Relaxed structures from a DFT study of an adlayer of Me-amd on Cu(111)

They can include metastable forms and reference structures, such as a clean host or a free molecule. Learned potentials proposed many of the starting structures, and made any amorphous part.

A slab (C12Cu64H27N6), relaxed in rev-vdW-DF2 with the first 32 atoms held:
109
Lattice="10.2041 0 0 -5.102 8.837 0 0 0 25" pbc="T T F"
Cu 1.276 0.736 6
Cu 3.826 0.736 6
Cu 6.378 0.736 6
Cu 8.929 0.736 6
Cu 0 2.946 6
Cu 2.551 2.946 6
Cu 5.102 2.946 6
Cu 7.653 2.946 6
Cu -1.276 5.155 6
Cu 1.275 5.155 6
Cu 3.826 5.155 6
Cu 6.378 5.155 6
Cu -2.551 7.364 6
Cu 0 7.364 6
Cu 2.551 7.364 6
Cu 5.102 7.364 6
Cu 0 0 8.083
Cu 2.551 0 8.083
Cu 5.102 0 8.083
Cu 7.653 0 8.083
Cu -1.276 2.209 8.083
Cu 1.275 2.209 8.083
Cu 3.826 2.209 8.083
Cu 6.378 2.209 8.083
Cu -2.551 4.418 8.083
Cu 0 4.418 8.083
Cu 2.551 4.418 8.083
Cu 5.102 4.418 8.083
Cu -3.827 6.628 8.083
Cu -1.276 6.628 8.083
Cu 1.276 6.628 8.083
Cu 3.826 6.628 8.083
Cu -0.004 1.492 10.094
Cu 5.071 1.462 10.134
Cu 7.633 1.473 10.091
Cu -1.304 3.701 10.093
Cu -0.032 5.914 10.146
Cu -3.829 8.119 10.143
Cu 2.568 1.501 10.184
Cu 1.278 3.719 10.197
Cu 3.792 3.68 10.174
Cu 6.331 3.704 10.164
Cu -2.611 5.932 10.169
Cu 2.514 5.912 10.182
Cu 5.093 5.899 10.168
Cu 1.243 8.07 10.169
Cu 3.8 8.088 10.159
Cu -1.309 8.116 10.315
Cu 6.422 0.729 12.09
Cu 1.235 0.812 12.109
Cu 8.945 0.784 12.128
Cu 7.636 2.903 12.126
Cu -0.081 2.968 12.136
Cu -1.364 5.117 12.085
Cu 5.069 2.9 12.19
Cu 3.8 5.156 12.166
Cu 5.125 7.388 12.186
Cu 2.474 3.006 12.335
Cu 6.33 5.088 12.304
Cu 1.188 5.207 12.277
Cu -0.021 7.336 12.328
Cu 2.609 7.397 12.286
Cu 3.85 0.77 12.368
Cu -2.628 7.396 12.367
N 4.333 1.524 14.233
H -1.367 5.447 14.196
N 0.527 6.341 14.155
N -3.507 7.365 14.241
H 6.072 0.368 14.254
H 1.666 0.611 14.295
N 2.457 2.855 14.309
H 6.501 3.006 14.338
N 6.444 5.079 14.279
N 2.569 7.399 14.261
H 0.562 3.689 14.417
H 4.294 8.547 14.365
C 3.442 2.233 14.941
C -0.639 5.884 14.899
C 6.533 6.228 14.932
C 1.551 6.836 14.884
C 5.348 0.79 14.968
C 6.516 3.849 15.041
C -3.405 8.6 14.996
C 1.349 3.35 15.102
C 3.578 8.074 15.05
H -1.146 6.721 15.408
H -2.445 8.664 15.541
H -0.192 8.778 15.526
H 7.453 3.772 15.629
H -0.418 5.104 15.648
H 8.25 0.04 15.682
H 5.924 1.406 15.682
H 0.909 2.564 15.747
H 5.665 3.724 15.735
H 1.628 4.202 15.747
H 4.14 7.386 15.707
H -4.222 8.751 15.723
C 6.494 6.201 16.446
C 1.562 6.796 16.398
C 3.491 2.311 16.454
H 3.409 3.359 16.783
H -2.85 5.633 16.835
H 5.59 5.677 16.797
H 0.708 6.267 16.827
H 2.486 6.31 16.751
H 1.573 7.818 16.808
H 2.633 1.777 16.892
H 4.404 1.884 16.879
H -3.689 7.196 16.899

A slab (C16Cu64H36N8), relaxed in rev-vdW-DF2 with the first 32 atoms held:
124
Lattice="10.2041 0 0 -5.102 8.837 0 0 0 25" pbc="T T F"
Cu 1.276 0.736 6
Cu 3.826 0.736 6
Cu 6.378 0.736 6
Cu 8.929 0.736 6
Cu 0 2.946 6
Cu 2.551 2.946 6
Cu 5.102 2.946 6
Cu 7.653 2.946 6
Cu -1.276 5.155 6
Cu 1.275 5.155 6
Cu 3.826 5.155 6
Cu 6.378 5.155 6
Cu -2.551 7.364 6
Cu 0 7.364 6
Cu 2.551 7.364 6
Cu 5.102 7.364 6
Cu 0 0 8.083
Cu 2.551 0 8.083
Cu 5.102 0 8.083
Cu 7.653 0 8.083
Cu -1.276 2.209 8.083
Cu 1.275 2.209 8.083
Cu 3.826 2.209 8.083
Cu 6.378 2.209 8.083
Cu -2.551 4.418 8.083
Cu 0 4.418 8.083
Cu 2.551 4.418 8.083
Cu 5.102 4.418 8.083
Cu -3.827 6.628 8.083
Cu -1.276 6.628 8.083
Cu 1.276 6.628 8.083
Cu 3.826 6.628 8.083
Cu -1.259 3.719 10.149
Cu 1.277 3.69 10.113
Cu 3.843 3.719 10.149
Cu 6.379 3.69 10.113
Cu -3.866 8.108 10.118
Cu -1.33 8.133 10.147
Cu 1.236 8.108 10.118
Cu 3.772 8.133 10.146
Cu 2.515 1.445 10.153
Cu 7.617 1.445 10.153
Cu -0.035 1.473 10.236
Cu 5.067 1.473 10.236
Cu -2.563 5.89 10.243
Cu -0.005 5.864 10.157
Cu 2.539 5.89 10.243
Cu 5.097 5.864 10.157
Cu 2.608 2.93 12.049
Cu 7.711 2.93 12.049
Cu -0.105 7.343 12.053
Cu 4.996 7.343 12.053
Cu 0.055 2.984 12.204
Cu 5.157 2.984 12.204
Cu -2.66 7.407 12.207
Cu 2.442 7.407 12.207
Cu 1.242 0.716 12.277
Cu 6.344 0.716 12.277
Cu 1.259 5.128 12.285
Cu 6.362 5.128 12.285
Cu 3.811 0.784 12.361
Cu 8.913 0.784 12.361
Cu -1.315 5.204 12.376
Cu 3.787 5.204 12.376
H 2.814 3.215 14.015
H 7.916 3.214 14.015
H -0.307 7.613 14.006
H 4.796 7.614 14.007
N 0.932 4.12 14.093
N 6.034 4.121 14.093
N -3.527 8.523 14.085
N 1.575 8.523 14.085
N 3.539 0.823 14.368
N 8.641 0.822 14.368
N -1.04 5.245 14.386
N 4.062 5.245 14.386
H -0.263 2.37 14.646
H 4.839 2.37 14.645
C 1.944 3.275 14.688
C 7.046 3.275 14.688
H -2.334 6.794 14.682
H 2.767 6.793 14.681
C 0.56 7.687 14.684
C 5.663 7.687 14.685
C 2.522 0.184 14.902
C 7.623 0.184 14.902
H 1.584 2.255 14.852
H 6.686 2.256 14.853
C -0.019 4.605 14.913
C 5.084 4.605 14.913
H 0.919 6.67 14.866
H 6.022 6.67 14.866
C -0.757 1.618 15.258
C 4.345 1.618 15.257
C -1.84 6.036 15.286
C 3.262 6.035 15.285
H 2.337 3.66 15.64
H 7.44 3.661 15.639
H 0.157 8.087 15.626
H 5.26 8.086 15.626
H 0.018 1.044 15.79
H 5.121 1.044 15.79
H -2.614 5.46 15.817
H 2.488 5.458 15.817
H 3.751 2.136 16.026
H 8.853 2.135 16.027
H -1.241 6.547 16.056
H 3.86 6.547 16.056
C 2.429 0.046 16.412
C 7.531 0.045 16.412
C 0.072 4.451 16.422
C 5.175 4.452 16.422
H 0.64 3.562 16.717
H 5.743 3.563 16.717
H -3.248 8.002 16.716
H 1.853 8.002 16.716
H 1.948 0.933 16.86
H 7.05 0.933 16.86
H -0.93 4.375 16.864
H 4.173 4.376 16.864
H 0.561 5.329 16.879
H 5.664 5.33 16.879
H -1.671 8.804 16.855
H 3.431 8.803 16.855

A slab (C16Cu64H36N8), relaxed in rev-vdW-DF2 with the first 32 atoms held:
124
Lattice="10.2041 0 0 -5.102 8.837 0 0 0 25" pbc="T T F"
Cu 1.276 0.736 6
Cu 3.826 0.736 6
Cu 6.378 0.736 6
Cu 8.929 0.736 6
Cu 0 2.946 6
Cu 2.551 2.946 6
Cu 5.102 2.946 6
Cu 7.653 2.946 6
Cu -1.276 5.155 6
Cu 1.275 5.155 6
Cu 3.826 5.155 6
Cu 6.378 5.155 6
Cu -2.551 7.364 6
Cu 0 7.364 6
Cu 2.551 7.364 6
Cu 5.102 7.364 6
Cu 0 0 8.083
Cu 2.551 0 8.083
Cu 5.102 0 8.083
Cu 7.653 0 8.083
Cu -1.276 2.209 8.083
Cu 1.275 2.209 8.083
Cu 3.826 2.209 8.083
Cu 6.378 2.209 8.083
Cu -2.551 4.418 8.083
Cu 0 4.418 8.083
Cu 2.551 4.418 8.083
Cu 5.102 4.418 8.083
Cu -3.827 6.628 8.083
Cu -1.276 6.628 8.083
Cu 1.276 6.628 8.083
Cu 3.826 6.628 8.083
Cu 5.066 1.436 10.147
Cu -0.035 1.493 10.118
Cu -1.339 3.7 10.145
Cu 3.809 3.67 10.113
Cu -2.586 5.911 10.118
Cu 2.515 5.855 10.147
Cu -3.89 8.118 10.145
Cu 1.258 8.088 10.113
Cu 2.538 1.48 10.239
Cu 7.631 1.493 10.23
Cu 1.284 3.692 10.163
Cu 6.373 3.716 10.158
Cu -0.013 5.898 10.239
Cu 5.079 5.912 10.231
Cu -1.267 8.111 10.163
Cu 3.822 8.135 10.159
Cu 5.114 2.892 12.057
Cu -0.056 3.019 12.062
Cu 2.562 7.311 12.058
Cu -2.607 7.438 12.062
Cu 6.347 0.661 12.182
Cu 1.169 0.784 12.188
Cu 3.795 5.08 12.184
Cu -1.383 5.202 12.188
Cu 8.909 0.756 12.287
Cu 2.543 2.955 12.295
Cu 6.357 5.175 12.286
Cu -0.007 7.373 12.295
Cu 3.741 0.721 12.376
Cu 7.576 2.917 12.358
Cu 1.188 5.139 12.377
Cu 5.024 7.336 12.36
H 4.927 2.53 14.043
H -0.446 3.038 14.034
H 2.376 6.946 14.045
H -2.999 7.454 14.033
N -0.329 0.957 14.113
N 3.186 3.675 14.121
N -2.878 5.374 14.11
N 0.635 8.09 14.122
N 3.791 0.428 14.38
N 7.352 3.102 14.36
N 1.24 4.847 14.381
N 4.802 7.522 14.362
H 1.796 0.777 14.641
H 6.658 1.197 14.603
H -0.756 5.19 14.646
H 4.109 5.617 14.606
C -0.095 2.247 14.717
C 4.427 3.239 14.72
C -2.643 6.664 14.714
C 1.876 7.656 14.721
H 0.966 2.427 14.908
H 5.116 4.07 14.894
C 2.292 4.273 14.925
C 7.383 4.297 14.911
H -1.581 6.845 14.902
H 2.564 8.489 14.893
C -0.259 8.691 14.925
C 4.832 8.717 14.913
C 7.063 1.991 15.229
C 4.514 6.411 15.233
C 2.69 0.73 15.26
C 0.14 5.147 15.263
H -0.647 2.403 15.656
H 4.294 2.698 15.669
H -3.192 6.819 15.655
H 1.745 7.117 15.672
H 7.946 1.596 15.755
H 2.793 1.69 15.789
H 5.397 6.016 15.759
H 0.241 6.11 15.789
H 6.316 2.234 16.001
H -0.012 4.378 16.036
H 3.767 6.653 16.004
H -2.567 8.796 16.031
C 10.009 0.013 16.424
C 2.459 4.28 16.435
C 7.458 4.429 16.422
C -0.095 8.698 16.435
H 0.29 0.945 16.735
H 3.511 4.243 16.735
H -2.263 5.361 16.733
H 0.957 8.658 16.738
H 4.562 0.765 16.871
H 1.95 3.413 16.891
H 8.021 3.592 16.858
H 6.448 4.408 16.869
H 2.012 5.183 16.872
H -0.608 7.832 16.89
H 5.468 8.012 16.861
H 3.898 8.831 16.872
